Relaxed point defects in In3GaO6 (Ia-3)

Each is one defect in a periodic cell, named by the atoms that it adds and removes. Nearby atoms may have rearranged, and its site needn't be the most stable one. Unless it was free, the lattice is the bulk crystal's, which may come from another functional.

One interstitial H atom (Ga8HIn24O48, charge +1), loosely relaxed in r2SCAN:
81
Lattice="0 0 -9.9351 0 9.9351 0 9.9351 0 0" pbc="T T T"
In 7.431 2.113 -9.929
In 2.511 2.849 -9.931
Ga 0.008 4.995 -9.913
Ga 4.975 4.965 -9.934
In 7.452 7.079 -9.933
In 2.503 7.797 -9.928
Ga 4.983 9.918 -9.932
Ga 9.931 9.904 -9.934
O 3.646 1.273 -9.081
O 6.291 3.679 -9.07
O 1.336 6.248 -9.065
O 8.617 8.641 -9.08
O 9.079 1.311 -8.669
O 0.874 3.636 -8.657
O 5.836 6.283 -8.653
O 4.114 8.602 -8.652
O 6.249 0.851 -8.613
O 3.694 4.104 -8.605
O 8.661 5.825 -8.602
O 1.284 9.071 -8.621
In 4.973 2.48 -7.823
In 0.006 7.439 -7.821
In 7.095 4.961 -7.452
In 2.853 9.922 -7.465
In 7.801 9.913 -7.469
In 2.135 4.969 -7.448
In 9.933 2.48 -7.117
In 4.97 7.437 -7.093
O 1.295 0.857 -6.288
O 4.139 1.297 -6.265
O 5.82 3.64 -6.253
O 8.653 4.094 -6.278
O 3.686 5.83 -6.284
O 9.061 8.579 -6.268
O 6.254 9.055 -6.294
O 0.873 6.299 -6.244
O 8.619 1.27 -5.84
O 1.318 3.674 -5.823
O 6.294 6.235 -5.825
O 3.642 8.651 -5.826
In 2.573 2.149 -5.051
In 7.418 2.827 -4.991
Ga 0.003 4.988 -4.984
Ga 4.975 4.975 -4.966
In 2.491 7.103 -4.958
In 7.439 7.789 -4.965
Ga 4.976 9.911 -4.977
Ga 9.914 9.863 -5.049
O 6.265 1.27 -4.111
H 0.148 2.249 -4.148
O 3.661 3.695 -4.108
O 8.617 6.221 -4.1
O 1.322 8.732 -4.094
O 0.72 1.493 -3.802
O 9.128 3.563 -3.692
O 4.111 6.294 -3.684
O 5.825 8.608 -3.686
O 8.655 9.065 -3.662
O 3.623 0.886 -3.649
O 6.275 4.093 -3.644
O 1.285 5.853 -3.641
In 4.972 2.486 -2.837
In 9.932 7.456 -2.84
In 2.849 4.977 -2.483
In 7.816 4.961 -2.481
In 2.169 9.905 -2.455
In 7.093 9.93 -2.49
In 4.985 7.435 -2.118
In 9.915 2.523 -1.953
O 8.663 0.859 -1.32
O 5.832 1.313 -1.287
O 4.106 3.644 -1.286
O 1.286 4.124 -1.3
O 6.255 5.819 -1.323
O 9.08 6.289 -1.283
O 0.876 8.61 -1.287
O 3.712 9.057 -1.315
O 1.358 1.27 -0.917
O 3.654 6.242 -0.858
O 6.311 8.647 -0.868
O 8.582 3.715 -0.824

One interstitial H atom (Ga8HIn24O48, charge -1), loosely relaxed in r2SCAN:
81
Lattice="0 0 -9.9351 0 9.9351 0 9.9351 0 0" pbc="T T T"
In 7.422 7.1 -9.933
In 2.411 2.809 -9.826
O 3.795 1.261 -9.232
O 6.285 3.688 -9.096
O 1.317 6.302 -9.085
O 8.602 8.661 -9.087
O 9.093 1.318 -8.67
O 0.707 3.797 -8.679
O 5.804 6.29 -8.669
O 4.096 8.626 -8.669
O 6.3 0.855 -8.623
O 3.675 4.132 -8.636
O 8.616 5.878 -8.615
O 1.27 9.095 -8.624
H 2.049 2.051 -7.891
In 4.959 2.474 -7.855
In 0 7.467 -7.819
In 2.809 0.114 -7.529
In 2.086 4.959 -7.467
In 7.088 4.958 -7.467
In 7.825 0.004 -7.445
In 0.114 2.412 -7.132
In 4.934 7.454 -7.109
O 4.132 1.304 -6.266
O 5.812 3.633 -6.28
O 8.649 4.084 -6.317
O 3.662 5.811 -6.308
O 0.846 6.287 -6.253
O 6.246 9.056 -6.31
O 9.048 8.58 -6.248
O 1.262 0.71 -6.145
O 3.624 8.648 -5.858
O 8.628 1.272 -5.843
O 1.305 3.675 -5.808
O 6.267 6.234 -5.847
In 2.475 2.086 -4.98
In 7.454 2.831 -5.007
Ga 4.946 4.946 -4.994
Ga 9.92 4.937 -4.986
In 2.474 7.087 -4.982
In 7.435 7.786 -4.989
Ga 4.955 9.919 -5.004
Ga 9.925 9.9 -4.932
O 6.289 1.272 -4.139
O 3.633 3.661 -4.128
O 8.601 6.234 -4.115
O 1.325 8.616 -4.064
O 3.688 0.844 -3.654
O 9.056 3.63 -3.695
O 6.235 4.092 -3.674
O 1.272 5.803 -3.652
O 4.093 6.266 -3.705
O 5.826 8.599 -3.707
O 0.857 1.318 -3.639
O 8.651 9.046 -3.648
In 4.958 2.473 -2.853
In 0.008 7.422 -2.842
In 2.121 -0.001 -2.474
In 7.099 0.007 -2.519
In 2.831 4.934 -2.486
In 7.786 4.952 -2.507
In 4.952 7.435 -2.154
In 0.003 2.495 -2.115
O 3.693 9.048 -1.361
O 8.66 0.854 -1.339
O 5.876 1.325 -1.325
O 4.082 3.623 -1.292
O 1.271 4.097 -1.314
O 6.234 5.825 -1.341
O 9.045 6.293 -1.291
O 0.854 8.602 -1.28
O 8.579 3.694 -0.892
O 3.631 6.246 -0.884
O 6.292 8.65 -0.896
O 1.316 1.271 -0.845
In 7.466 2.121 -0.006
Ga 4.937 4.955 -0.021
Ga 9.899 5.009 -0.016
In 2.494 7.825 -0.003
Ga 5.008 9.924 -0.04
Ga 9.927 9.928 -0.013

One interstitial Na atom (Ga8In24NaO48, charge +1), loosely relaxed in r2SCAN:
81
Lattice="0 0 -9.9351 0 9.9351 0 9.9351 0 0" pbc="T T T"
O 3.569 1.286 -9.055
O 6.285 3.683 -9.08
O 1.316 6.221 -9.081
O 8.593 8.63 -9.091
O 0.885 3.569 -8.654
O 5.837 6.291 -8.668
O 6.221 0.86 -8.624
Na 1.301 1.3 -8.642
O 9.045 1.326 -8.644
O 3.7 4.124 -8.647
O 8.654 5.805 -8.619
O 4.121 8.587 -8.646
O 1.297 9.045 -8.614
In 4.946 2.477 -7.818
In 9.929 7.43 -7.813
In 7.792 0.005 -7.455
In 2.122 4.946 -7.464
In 7.067 4.965 -7.464
In 2.945 9.795 -7.335
In 4.992 7.416 -7.086
In 9.795 2.606 -6.995
O 1.286 0.886 -6.373
O 5.813 3.632 -6.26
O 3.681 5.812 -6.308
O 0.861 6.285 -6.258
O 9.072 8.624 -6.271
O 6.252 9.066 -6.297
O 4.123 1.294 -6.241
O 8.601 4.172 -6.243
O 8.587 1.295 -5.819
O 1.294 3.7 -5.817
O 6.292 6.236 -5.831
O 3.697 8.601 -5.769
Ga 9.929 0.002 -4.986
In 2.476 2.123 -4.994
Ga 4.963 4.962 -4.978
In 2.475 7.067 -4.976
In 7.453 7.808 -4.978
In 7.417 2.855 -4.948
Ga 9.926 4.993 -4.949
Ga 4.992 9.926 -4.948
O 6.29 1.273 -4.105
O 3.633 3.681 -4.128
O 8.601 6.252 -4.108
O 1.32 8.654 -4.136
O 3.684 0.861 -3.656
O 0.86 1.316 -3.72
O 9.066 3.644 -3.688
O 1.273 5.837 -3.65
O 4.108 6.293 -3.704
O 5.833 8.6 -3.689
O 8.649 9.077 -3.654
O 6.236 4.109 -3.648
In 4.965 2.476 -2.874
In 9.921 7.446 -2.875
In 2.854 4.992 -2.523
In 7.808 4.962 -2.488
In 2.128 9.929 -2.511
In 7.066 9.922 -2.495
In 0.005 2.486 -2.149
In 4.962 7.453 -2.132
O 1.294 4.122 -1.354
O 8.63 0.851 -1.349
O 5.805 1.321 -1.286
O 4.173 3.698 -1.34
O 6.251 5.833 -1.34
O 9.075 6.287 -1.292
O 0.851 8.592 -1.311
O 3.669 9.073 -1.315
O 1.326 1.298 -0.896
O 8.625 3.67 -0.867
O 3.644 6.252 -0.873
O 6.286 8.649 -0.864
Ga 9.787 9.787 -0.154
In 2.606 2.946 -0.147
In 7.43 2.128 -0.012
Ga 0.001 4.955 -0.012
Ga 4.993 4.992 -0.014
In 7.445 7.066 -0.019
In 2.485 7.792 0
Ga 4.954 9.93 -0.004

One interstitial Li atom (Ga8In24LiO48, charge +1), loosely relaxed in r2SCAN:
81
Lattice="0 0 -9.9351 0 9.9351 0 9.9351 0 0" pbc="T T T"
In 2.496 7.797 -9.928
O 3.644 1.284 -9.081
O 6.29 3.684 -9.075
O 1.319 6.24 -9.084
O 8.613 8.641 -9.061
O 0.852 3.649 -8.658
O 5.82 6.289 -8.657
O 4.122 8.605 -8.661
O 6.228 0.885 -8.633
O 9.121 1.246 -8.593
O 3.677 4.109 -8.618
O 8.632 5.792 -8.635
O 1.293 9.058 -8.584
In 4.953 2.512 -7.817
In 9.891 7.345 -7.83
In 2.935 0.001 -7.452
In 7.678 0.001 -7.452
In 2.132 4.971 -7.451
In 7.064 4.969 -7.452
Li 0.21 -0.001 -7.447
In 9.89 2.593 -7.074
In 4.951 7.428 -7.088
O 1.295 0.882 -6.32
O 8.632 4.148 -6.269
O 3.678 5.83 -6.285
O 9.122 8.691 -6.312
O 6.227 9.054 -6.271
O 4.122 1.335 -6.243
O 5.819 3.651 -6.246
O 0.851 6.29 -6.245
O 8.614 1.297 -5.844
O 1.319 3.699 -5.821
O 6.29 6.255 -5.829
O 3.644 8.656 -5.821
In 2.495 2.141 -4.974
In 7.435 2.854 -4.962
Ga 4.963 4.976 -4.958
In 2.476 7.1 -4.964
In 7.45 7.813 -4.964
Ga 9.915 0.038 -4.88
Ga 9.933 4.982 -4.946
Ga 4.958 9.934 -4.942
O 6.29 1.283 -4.107
O 3.643 3.694 -4.106
O 8.611 6.266 -4.108
O 1.311 8.667 -4.096
O 0.868 1.341 -3.69
O 9.066 3.651 -3.684
O 4.097 6.298 -3.688
O 5.828 8.611 -3.681
O 3.683 0.869 -3.647
O 6.242 4.114 -3.643
O 1.279 5.837 -3.641
O 8.644 9.082 -3.649
In 4.965 2.494 -2.842
In 0 7.444 -2.841
In 2.138 0.003 -2.485
In 7.072 0.002 -2.484
In 2.842 4.969 -2.484
In 7.802 4.97 -2.485
In 0.001 2.496 -2.128
In 4.966 7.445 -2.126
O 8.644 0.858 -1.32
O 5.829 1.328 -1.288
O 4.097 3.642 -1.281
O 1.278 4.102 -1.327
O 6.243 5.825 -1.327
O 9.067 6.289 -1.285
O 0.87 8.598 -1.278
O 3.682 9.071 -1.322
O 1.312 1.271 -0.871
O 8.611 3.674 -0.862
O 3.643 6.246 -0.864
O 6.29 8.657 -0.861
Ga 9.916 9.901 -0.086
Ga 4.958 0.006 -0.027
In 7.45 2.128 -0.005
In 2.477 2.84 -0.006
Ga 4.962 4.964 -0.01
Ga 9.933 4.957 -0.022
In 7.435 7.084 -0.009

One interstitial C atom (CGa8In24O48, charge +2), loosely relaxed in r2SCAN:
81
Lattice="0 0 -9.9351 0 9.9351 0 9.9351 0 0" pbc="T T T"
In 2.558 2.871 -9.898
Ga 4.969 4.99 -9.919
Ga 0.02 5.074 -9.883
In 7.432 7.098 -9.907
In 2.512 7.82 -9.921
Ga 0.017 9.894 -9.919
Ga 4.975 9.92 -9.933
O 3.66 1.286 -9.068
O 6.316 3.69 -9.07
O 1.34 6.281 -9.054
O 8.626 8.642 -9.093
O 9.093 1.34 -8.744
O 0.863 3.665 -8.653
O 6.229 0.841 -8.645
O 3.717 4.128 -8.599
O 8.671 5.842 -8.57
O 5.844 6.286 -8.636
O 4.108 8.612 -8.65
O 1.287 9.087 -8.595
In 4.996 2.48 -7.852
In 0.019 7.487 -7.83
In 2.851 0.009 -7.457
In 2.167 5.005 -7.468
In 7.751 9.875 -7.542
In 7.11 4.969 -7.435
In 9.915 2.48 -7.133
In 4.963 7.445 -7.095
O 4.186 1.303 -6.291
O 5.784 3.671 -6.279
O 3.691 5.852 -6.271
O 0.93 6.388 -6.279
O 9.028 8.564 -6.266
O 6.247 9.02 -6.3
O 1.304 0.921 -6.25
O 8.665 4.106 -6.154
O 8.455 1.274 -6.089
O 1.325 3.72 -5.833
O 6.304 6.22 -5.812
O 3.637 8.676 -5.831
In 2.673 2.208 -5.109
In 7.293 2.724 -5.116
Ga 0.082 5.129 -5.138
Ga 9.822 9.862 -5.091
Ga 4.981 4.996 -4.972
In 7.421 7.753 -4.955
Ga 4.981 9.891 -4.974
In 2.522 7.155 -4.939
O 6.258 1.217 -4.112
O 3.727 3.716 -4.109
O 8.656 6.083 -4.084
O 1.293 8.765 -4.094
C 0.005 1.647 -3.995
O 3.66 0.875 -3.69
O 9.067 2.557 -3.704
O 6.372 4.034 -3.654
O 1.293 5.838 -3.674
O 4.121 6.295 -3.675
O 5.819 8.582 -3.684
O 8.612 8.955 -3.644
O 1.158 1.862 -3.399
In 4.984 2.462 -2.834
In 0.018 7.446 -2.828
In 2.861 4.974 -2.487
In 2.201 9.923 -2.458
In 7.102 9.91 -2.485
In 7.739 5.019 -2.438
In 4.966 7.46 -2.108
In 0.038 2.553 -1.607
O 8.694 0.841 -1.327
O 5.84 1.308 -1.297
O 4.118 3.65 -1.288
O 6.22 5.847 -1.304
O 9.057 6.316 -1.27
O 0.9 8.614 -1.288
O 3.721 9.077 -1.31
O 1.293 4.203 -1.241
O 8.523 3.778 -0.857
O 3.64 6.25 -0.857
O 6.306 8.655 -0.854
O 1.418 1.234 -0.793
In 7.405 2.099 -0.009

One interstitial C atom (CGa8In24O48, charge +4), loosely relaxed in r2SCAN:
81
Lattice="0 0 -9.9351 0 9.9351 0 9.9351 0 0" pbc="T T T"
In 7.389 2.124 -9.928
Ga 0.023 5.043 -9.908
In 2.543 7.796 -9.921
O 3.651 1.275 -9.087
O 6.291 3.693 -9.07
O 1.347 6.256 -9.084
O 8.649 8.614 -9.14
O 6.207 0.849 -8.654
O 0.89 3.641 -8.698
O 5.849 6.3 -8.655
O 4.125 8.612 -8.659
O 3.709 4.132 -8.62
O 8.681 5.824 -8.579
O 1.291 9.077 -8.603
O 8.984 1.306 -8.492
In 4.954 2.49 -7.865
In 0.028 7.45 -7.871
In 7.694 9.762 -7.645
In 2.172 5.008 -7.498
In 7.097 4.973 -7.475
In 2.873 9.932 -7.475
In 0.069 2.51 -7.163
In 4.976 7.449 -7.108
O 4.148 1.319 -6.281
O 5.717 3.721 -6.308
O 3.688 5.857 -6.302
O 0.898 6.369 -6.285
O 9.022 8.628 -6.333
O 6.282 9.065 -6.293
O 1.277 0.841 -6.224
O 8.623 3.963 -6.22
O 1.301 3.702 -5.835
O 6.312 6.239 -5.83
O 3.663 8.674 -5.834
O 8.996 1.402 -5.095
In 2.634 2.2 -5.086
In 7.16 2.891 -5.081
Ga 0.071 5.111 -5.124
Ga 0.145 9.566 -5.132
Ga 4.942 5.035 -4.97
In 2.561 7.103 -4.956
Ga 4.97 9.906 -4.981
In 7.43 7.758 -4.938
O 6.279 1.264 -4.169
C 9.576 2.033 -4.142
O 3.688 3.718 -4.118
O 8.644 6.061 -4.115
O 1.397 8.682 -4.065
O 3.598 0.912 -3.66
O 1.299 5.819 -3.694
O 4.128 6.313 -3.684
O 5.85 8.627 -3.689
O 8.719 8.959 -3.675
O 0.756 1.616 -3.63
O 9.013 3.075 -3.622
O 6.277 4.116 -3.632
In 4.96 2.475 -2.822
In 0.039 7.38 -2.811
In 2.868 4.981 -2.489
In 7.149 9.908 -2.489
In 7.746 4.988 -2.433
In 2.215 9.893 -2.426
In 4.995 7.459 -2.121
In 0.051 2.52 -1.635
O 5.869 1.306 -1.33
O 4.122 3.653 -1.292
O 1.297 4.159 -1.292
O 6.227 5.84 -1.314
O 9.064 6.278 -1.278
O 0.918 8.58 -1.295
O 3.748 9.059 -1.318
O 8.702 0.843 -1.238
O 3.652 6.246 -0.876
O 6.34 8.659 -0.871
O 1.421 1.212 -0.825
O 8.541 3.747 -0.832
In 2.58 2.866 -0.002
Ga 4.967 4.995 0
In 7.435 7.068 -0.005
Ga 0.045 9.837 -0.004
Ga 4.98 9.917 -0.031

One interstitial C atom (CGa8In24O48, atomic moments summing to 1.5 μB), loosely relaxed in r2SCAN:
81
Lattice="0 0 -9.9351 0 9.9351 0 9.9351 0 0" pbc="T T T"
In 7.469 2.117 -9.92
In 2.488 2.846 -9.903
Ga 4.9 4.903 -9.906
Ga 9.915 4.948 -9.91
In 7.288 6.856 -9.916
In 2.459 7.795 -9.911
Ga 4.96 9.899 -9.898
O 6.271 3.647 -9.058
O 3.618 1.249 -9.042
O 1.287 6.248 -9.021
C 8.248 8.496 -8.819
O 6.242 0.87 -8.573
O 9.1 1.289 -8.646
O 0.861 3.617 -8.633
O 3.662 4.066 -8.568
O 8.624 5.709 -8.592
O 5.71 6.178 -8.601
O 4.075 8.582 -8.612
O 1.217 9.088 -8.619
In 4.954 2.448 -7.787
In 9.882 7.403 -7.72
In 7.054 4.917 -7.408
In 2.11 4.954 -7.423
In 2.818 9.907 -7.421
In 7.755 0.061 -7.294
In 9.931 2.478 -7.067
In 4.957 7.438 -7.052
O 1.275 0.857 -6.279
O 8.637 4.086 -6.263
O 3.669 5.808 -6.257
O 4.099 1.296 -6.226
O 5.803 3.613 -6.212
O 0.845 6.268 -6.211
O 6.208 9.065 -6.205
O 9.082 8.622 -6.133
O 8.621 1.296 -5.776
O 1.315 3.681 -5.804
O 6.28 6.233 -5.798
O 3.619 8.631 -5.797
In 2.494 2.119 -4.965
In 7.436 2.833 -4.928
Ga 4.949 4.95 -4.938
Ga 9.92 4.963 -4.94
In 2.467 7.071 -4.936
In 7.437 7.803 -4.904
Ga 0.011 9.923 -4.915
Ga 4.962 9.917 -4.921
O 6.305 1.26 -4.059
O 3.639 3.667 -4.071
O 8.604 6.245 -4.072
O 1.317 8.635 -4.094
O 0.888 1.322 -3.686
O 9.07 3.657 -3.688
O 4.089 6.276 -3.663
O 3.707 0.855 -3.635
O 6.239 4.089 -3.623
O 1.262 5.819 -3.609
O 5.823 8.598 -3.63
O 8.651 9.061 -3.57
In 4.978 2.456 -2.807
In 9.924 7.454 -2.783
In 2.831 4.951 -2.467
In 7.803 4.952 -2.477
In 2.17 9.908 -2.517
In 7.113 9.901 -2.397
In 0.025 2.539 -2.159
In 4.922 7.438 -2.1
O 8.69 1.015 -1.397
O 4.082 3.608 -1.259
O 1.274 4.122 -1.288
O 6.162 5.725 -1.336
O 0.961 8.627 -1.313
O 3.686 9.07 -1.287
O 5.829 1.284 -1.237
O 9.027 6.278 -1.25
O 1.409 1.331 -0.93
O 8.605 3.705 -0.847
O 3.603 6.22 -0.835
O 6.23 8.568 -0.825
Ga 0.178 0.172 -0.064
O 8.658 8.855 -0.035

One interstitial C atom (CGa8In24O48, charge +1, atomic moments summing to 0.7 μB), loosely relaxed in r2SCAN:
81
Lattice="0 0 -9.9351 0 9.9351 0 9.9351 0 0" pbc="T T T"
O 3.698 1.339 -9.099
O 6.278 3.74 -9.109
O 1.264 6.284 -9.084
O 8.65 8.635 -9.054
O 8.97 1.412 -8.682
O 0.868 3.666 -8.684
O 8.58 5.739 -8.7
O 5.82 6.34 -8.672
O 4.046 8.632 -8.67
O 6.23 0.88 -8.628
O 3.683 4.149 -8.635
C 1.201 9.713 -8.476
O 1.377 8.622 -7.914
In 4.996 2.562 -7.842
In 9.689 7.207 -7.718
In 7.8 0.029 -7.465
In 2.126 4.985 -7.465
In 7.049 4.986 -7.457
In 3.141 0.14 -7.351
In 9.929 2.522 -7.123
In 4.971 7.476 -7.095
O 1.325 0.872 -6.352
O 5.832 3.689 -6.262
O 8.651 4.146 -6.318
O 3.676 5.877 -6.31
O 9.045 8.609 -6.252
O 6.25 9.106 -6.301
O 4.218 1.449 -6.175
O 0.845 6.258 -6.226
O 8.643 1.297 -5.849
O 1.326 3.689 -5.85
O 6.294 6.284 -5.839
O 3.701 8.708 -5.785
Ga 0.004 0.015 -4.973
In 2.485 2.166 -4.959
In 7.461 2.869 -4.994
Ga 0.009 4.977 -4.96
Ga 4.969 5.006 -4.977
In 2.48 7.132 -4.987
In 7.451 7.836 -4.956
Ga 5.018 0.034 -4.92
O 6.324 1.312 -4.105
O 3.653 3.724 -4.127
O 8.623 6.28 -4.112
O 1.334 8.678 -4.085
O 0.869 1.339 -3.728
O 9.077 3.674 -3.726
O 6.254 4.137 -3.671
O 4.109 6.328 -3.71
O 5.853 8.638 -3.682
O 3.698 0.897 -3.638
O 1.292 5.865 -3.644
O 8.675 9.096 -3.631
In 4.983 2.525 -2.865
In 0.017 7.479 -2.831
In 2.139 0.033 -2.483
In 7.094 0.029 -2.501
In 2.853 4.981 -2.521
In 7.809 5.004 -2.518
In 0.009 2.539 -2.184
In 4.981 7.468 -2.152
O 8.631 0.926 -1.373
O 1.286 4.143 -1.352
O 6.249 5.857 -1.351
O 5.825 1.347 -1.306
O 4.108 3.662 -1.302
O 9.076 6.329 -1.3
O 3.683 9.069 -1.326
O 0.888 8.652 -1.175
O 1.314 1.346 -0.939
O 8.606 3.71 -0.922
O 3.664 6.238 -0.899
O 6.294 8.688 -0.871
Ga 9.816 0.122 -0.101
Ga 9.934 4.963 -0.06
Ga 4.975 0.033 -0.038
In 7.408 2.19 -0.042
In 2.486 2.871 -0.025
Ga 4.972 4.99 -0.033
In 7.438 7.116 -0.04
In 2.525 7.726 -0.042

One interstitial C atom (CGa8In24O48, charge +3, atomic moments summing to 0.7 μB), loosely relaxed in r2SCAN:
81
Lattice="0 0 -9.9351 0 9.9351 0 9.9351 0 0" pbc="T T T"
In 7.391 2.123 -9.932
Ga 0.022 5.045 -9.907
In 2.542 7.795 -9.918
Ga 0.042 9.842 -9.933
O 3.651 1.273 -9.088
O 6.29 3.694 -9.075
O 1.348 6.256 -9.08
O 8.645 8.614 -9.135
O 6.208 0.846 -8.66
O 0.887 3.644 -8.7
O 5.846 6.299 -8.658
O 4.126 8.612 -8.659
O 3.708 4.132 -8.621
O 8.68 5.823 -8.581
O 1.292 9.074 -8.601
O 9 1.299 -8.518
In 4.957 2.487 -7.867
In 0.025 7.449 -7.867
In 7.699 9.774 -7.635
In 2.171 5.005 -7.493
In 7.097 4.973 -7.475
In 2.87 9.932 -7.473
In 0.062 2.509 -7.165
In 4.978 7.45 -7.108
O 4.156 1.315 -6.282
O 5.701 3.729 -6.311
O 3.687 5.859 -6.302
O 0.897 6.37 -6.282
O 9.022 8.626 -6.327
O 6.279 9.063 -6.29
O 1.277 0.836 -6.222
O 8.623 3.971 -6.221
O 1.301 3.701 -5.835
O 6.31 6.238 -5.832
O 3.66 8.674 -5.834
O 9.001 1.403 -5.088
In 2.637 2.203 -5.093
In 7.152 2.874 -5.103
Ga 0.065 5.109 -5.123
Ga 0.148 9.564 -5.125
Ga 4.942 5.035 -4.971
In 2.558 7.104 -4.955
Ga 4.97 9.903 -4.98
In 7.432 7.756 -4.937
O 6.277 1.256 -4.164
C 9.58 2.038 -4.137
O 3.686 3.72 -4.115
O 8.641 6.067 -4.11
O 1.403 8.681 -4.056
O 3.599 0.913 -3.662
O 1.297 5.82 -3.691
O 4.128 6.312 -3.684
O 5.849 8.622 -3.688
O 8.724 8.962 -3.674
O 0.76 1.62 -3.625
O 9.024 3.087 -3.627
O 6.28 4.106 -3.642
In 4.961 2.475 -2.824
In 0.039 7.382 -2.805
In 2.865 4.981 -2.49
In 7.151 9.909 -2.492
In 7.743 4.988 -2.439
In 2.218 9.895 -2.423
In 4.996 7.457 -2.122
In 0.051 2.522 -1.637
O 5.865 1.305 -1.33
O 4.122 3.654 -1.291
O 1.297 4.162 -1.29
O 6.225 5.837 -1.316
O 9.064 6.28 -1.274
O 0.918 8.582 -1.288
O 3.75 9.057 -1.316
O 8.704 0.844 -1.248
O 3.652 6.246 -0.876
O 6.34 8.658 -0.872
O 1.425 1.214 -0.827
O 8.538 3.75 -0.836
In 2.578 2.866 0
Ga 4.966 4.993 0
In 7.434 7.07 -0.003
Ga 4.982 9.915 -0.03

One interstitial P atom (Ga8In24O48P, charge -3), loosely relaxed in r2SCAN:
81
Lattice="0 0 -9.9351 0 9.9351 0 9.9351 0 0" pbc="T T T"
In 7.489 2.092 -9.932
In 2.466 2.752 -9.9
Ga 4.88 4.863 -9.932
In 7.495 7.026 -9.92
In 2.534 7.799 -9.903
Ga 5.025 9.876 -9.877
O 8.879 8.647 -9.476
O 3.677 1.219 -9.069
O 6.262 3.582 -9.102
O 1.311 6.242 -9.093
O 8.636 5.423 -8.882
O 9.091 1.318 -8.662
O 0.879 3.58 -8.692
O 6.293 0.824 -8.591
O 3.609 3.955 -8.566
O 5.431 6.024 -8.644
O 4.144 8.589 -8.606
O 1.384 9.1 -8.635
In 9.913 7.494 -7.877
In 4.998 2.432 -7.799
In 2.088 4.972 -7.492
In 7.027 4.987 -7.488
P 7.444 7.457 -7.458
In 2.877 9.93 -7.411
In 7.873 9.92 -7.413
In 9.904 2.536 -7.104
In 4.983 7.405 -7.026
O 1.356 1.01 -6.337
O 8.608 4.144 -6.311
O 3.581 5.8 -6.266
O 0.821 6.313 -6.298
O 9.465 8.873 -6.255
O 4.087 1.387 -6.211
O 5.81 3.649 -6.241
O 6.27 9.485 -6.017
O 8.641 1.386 -5.801
O 1.289 3.747 -5.834
O 3.657 8.66 -5.81
O 6.027 6.253 -5.43
Ga 0.085 0.102 -4.971
In 2.5 2.214 -5.003
In 7.412 2.875 -4.971
Ga 9.877 5.026 -5.026
In 2.432 7.104 -5
In 7.409 7.878 -4.989
Ga 4.973 0.088 -4.864
Ga 4.865 4.969 -4.878
O 8.59 6.298 -4.146
O 1.387 8.692 -4.091
O 3.617 3.708 -4.036
O 6.337 1.358 -3.95
O 0.932 1.35 -3.709
O 9.07 3.68 -3.749
O 1.22 5.832 -3.68
O 8.663 9.094 -3.65
O 3.709 0.932 -3.618
O 6.21 4.087 -3.58
O 3.952 6.337 -3.61
O 5.804 8.635 -3.582
In 9.932 7.491 -2.878
In 5.001 2.501 -2.752
In 2.753 5.002 -2.466
In 7.798 5 -2.538
In 2.214 9.9 -2.502
In 7.104 9.902 -2.431
In 9.9 2.466 -2.216
In 4.97 7.411 -2.091
O 8.691 0.88 -1.387
O 9.099 6.266 -1.387
O 1.016 8.564 -1.359
O 4.034 3.616 -1.258
O 1.258 4.035 -1.35
O 6.239 5.808 -1.317
O 3.747 9.07 -1.288
O 5.832 1.288 -1.219
O 8.565 3.61 -1.016
O 1.35 1.258 -0.932
O 3.579 6.21 -0.878
O 6.311 8.605 -0.823
Ga 9.93 4.879 -0.103
Ga 0.103 9.933 -0.09

One interstitial P atom (Ga8In24O48P, charge -1), relaxed in r2SCAN:
81
Lattice="0 0 -9.9351 0 9.9351 0 9.9351 0 0" pbc="T T T"
Ga 4.999 0.028 -9.934
In 7.444 2.223 -9.921
In 7.418 7.152 -9.917
O 3.73 1.27 -9.173
O 1.403 6.245 -9.159
O 6.232 3.725 -9.082
O 8.59 8.79 -9.074
O 9.055 1.438 -8.662
O 3.742 4.263 -8.69
O 5.68 6.4 -8.668
O 6.251 0.922 -8.608
O 4.049 8.69 -8.647
O 1.286 9.172 -8.637
O 9.622 4.487 -8.512
P 8.675 5.805 -8.236
O 1.75 2.835 -8.037
In 4.885 2.531 -7.86
In 0.138 7.681 -7.698
In 2.786 0.169 -7.493
In 2.085 4.891 -7.452
In 7.791 0.074 -7.449
In 6.731 4.974 -7.286
In 9.878 2.569 -7.059
In 4.858 7.512 -7.083
O 4.07 1.365 -6.267
O 3.627 5.818 -6.292
O 6.212 9.102 -6.311
O 1.228 0.815 -6.202
O 5.648 3.612 -6.175
O 8.536 4.086 -6.154
O 0.927 6.339 -6.222
O 9.046 8.71 -6.188
O 8.564 1.318 -5.815
O 3.582 8.709 -5.83
O 1.203 3.771 -5.665
O 6.111 6.315 -5.707
Ga 4.911 0.029 -4.991
In 2.409 2.165 -5
In 2.451 7.119 -4.958
In 7.407 7.848 -4.996
Ga 9.896 0.061 -4.938
In 7.396 2.847 -4.921
Ga 4.843 4.994 -4.917
Ga 9.86 4.994 -4.927
O 6.234 1.296 -4.111
O 3.565 3.704 -4.089
O 8.563 6.3 -4.127
O 1.307 8.691 -4.085
O 3.636 0.899 -3.67
O 0.818 1.357 -3.658
O 4.041 6.334 -3.684
O 5.798 8.656 -3.695
O 9.013 3.676 -3.637
O 6.165 4.126 -3.633
O 1.226 5.872 -3.574
O 8.605 9.115 -3.628
In 9.91 7.533 -2.88
In 4.911 2.49 -2.849
In 2.098 0.038 -2.48
In 7.058 0.045 -2.482
In 2.815 5.001 -2.488
In 7.732 5.008 -2.517
In 4.938 7.503 -2.152
In 9.877 2.494 -2.124
O 9.056 6.359 -1.375
O 8.616 0.906 -1.318
O 5.832 1.371 -1.293
O 4.077 3.678 -1.32
O 1.3 4.073 -1.283
O 6.216 5.903 -1.346
O 0.837 8.653 -1.269
O 3.683 9.12 -1.349
O 8.561 3.749 -0.959
O 1.299 1.319 -0.877
O 3.618 6.307 -0.93
O 6.278 8.689 -0.868
Ga 0.114 5.143 -0.323
Ga 9.89 0.076 -0.007
In 2.549 2.82 -0.005
Ga 4.934 5.062 -0.019
In 2.496 7.867 -0.015
